Relaxed structures: LaMnSbO6

Hydrostatic pressure was applied to LaMnSbO6. The atoms and the lattice relaxed at each pressure.

LaMnSbO6 (P312), spin-polarized, relaxed in PBEsol+U (our DFT code):
{"group": "P312", "cell": {"a": 5.136, "c": 5.186}, "sites": [["La", "1a", 0, 0, 0], ["Mn", "1d", "1/3", "2/3", 0.5], ["O", "6l", 0.0111, 0.3776, 0.2898], ["Sb", "1f", "2/3", "1/3", 0.5]]}

LaMnSbO6 (P312), spin-polarized, relaxed in r2SCAN (our DFT code):
{"group": "P312", "cell": {"a": 5.124, "c": 5.225}, "sites": [["La", "1a", 0, 0, 0], ["Mn", "1d", "1/3", "2/3", 0.5], ["O", "6l", 0.0115, 0.3796, 0.2928], ["Sb", "1f", "2/3", "1/3", 0.5]]}

LaMnSbO6 (P312), at 3 GPa, spin-polarized, relaxed in PBEsol (VASP):
{"group": "P312", "cell": {"a": 5.1, "c": 5.123}, "sites": [["La", "1a", 0, 0, 0], ["Mn", "1d", "1/3", "2/3", 0.5], ["O", "6l", 0.0142, 0.3802, 0.288], ["Sb", "1f", "2/3", "1/3", 0.5]]}

LaMnSbO6 (P312), at 3 GPa, spin-polarized, relaxed in PBEsol+U (our DFT code):
{"group": "P312", "cell": {"a": 5.112, "c": 5.129}, "sites": [["La", "1a", 0, 0, 0], ["Mn", "1d", "1/3", "2/3", 0.5], ["O", "6l", 0.0115, 0.3784, 0.2878], ["Sb", "1f", "2/3", "1/3", 0.5]]}

LaMnSbO6 (P312), at 3 GPa, spin-polarized, relaxed in r2SCAN (our DFT code):
{"group": "P312", "cell": {"a": 5.101, "c": 5.17}, "sites": [["La", "1a", 0, 0, 0], ["Mn", "1d", "1/3", "2/3", 0.5], ["O", "6l", 0.0117, 0.3803, 0.2908], ["Sb", "1f", "2/3", "1/3", 0.5]]}

LaMnSbO6 (P312), at 6 GPa, spin-polarized, relaxed in PBEsol (VASP):
{"group": "P312", "cell": {"a": 5.08, "c": 5.07}, "sites": [["La", "1a", 0, 0, 0], ["Mn", "1d", "1/3", "2/3", 0.5], ["O", "6l", 0.0144, 0.3811, 0.286], ["Sb", "1f", "2/3", "1/3", 0.5]]}

LaMnSbO6 (P312), at 6 GPa, spin-polarized, relaxed in PBEsol+U (our DFT code):
{"group": "P312", "cell": {"a": 5.09, "c": 5.076}, "sites": [["La", "1a", 0, 0, 0], ["Mn", "1d", "1/3", "2/3", 0.5], ["O", "6l", 0.0118, 0.3794, 0.2858], ["Sb", "1f", "2/3", "1/3", 0.5]]}

LaMnSbO6 (P312), at 6 GPa, spin-polarized, relaxed in r2SCAN (our DFT code):
{"group": "P312", "cell": {"a": 5.081, "c": 5.118}, "sites": [["La", "1a", 0, 0, 0], ["Mn", "1d", "1/3", "2/3", 0.5], ["O", "6l", 0.0119, 0.3811, 0.2889], ["Sb", "1f", "2/3", "1/3", 0.5]]}

LaMnSbO6 (P312), at 9 GPa, spin-polarized, relaxed in PBEsol (VASP):
{"group": "P312", "cell": {"a": 5.062, "c": 5.017}, "sites": [["La", "1a", 0, 0, 0], ["Mn", "1d", "1/3", "2/3", 0.5], ["O", "6l", 0.0146, 0.3821, 0.2839], ["Sb", "1f", "2/3", "1/3", 0.5]]}

LaMnSbO6 (P312), at 9 GPa, spin-polarized, relaxed in PBEsol+U (our DFT code):
{"group": "P312", "cell": {"a": 5.071, "c": 5.024}, "sites": [["La", "1a", 0, 0, 0], ["Mn", "1d", "1/3", "2/3", 0.5], ["O", "6l", 0.0121, 0.3804, 0.2838], ["Sb", "1f", "2/3", "1/3", 0.5]]}

LaMnSbO6 (P312), at 9 GPa, spin-polarized, relaxed in r2SCAN (our DFT code):
{"group": "P312", "cell": {"a": 5.063, "c": 5.067}, "sites": [["La", "1a", 0, 0, 0], ["Mn", "1d", "1/3", "2/3", 0.5], ["O", "6l", 0.0121, 0.3819, 0.287], ["Sb", "1f", "2/3", "1/3", 0.5]]}
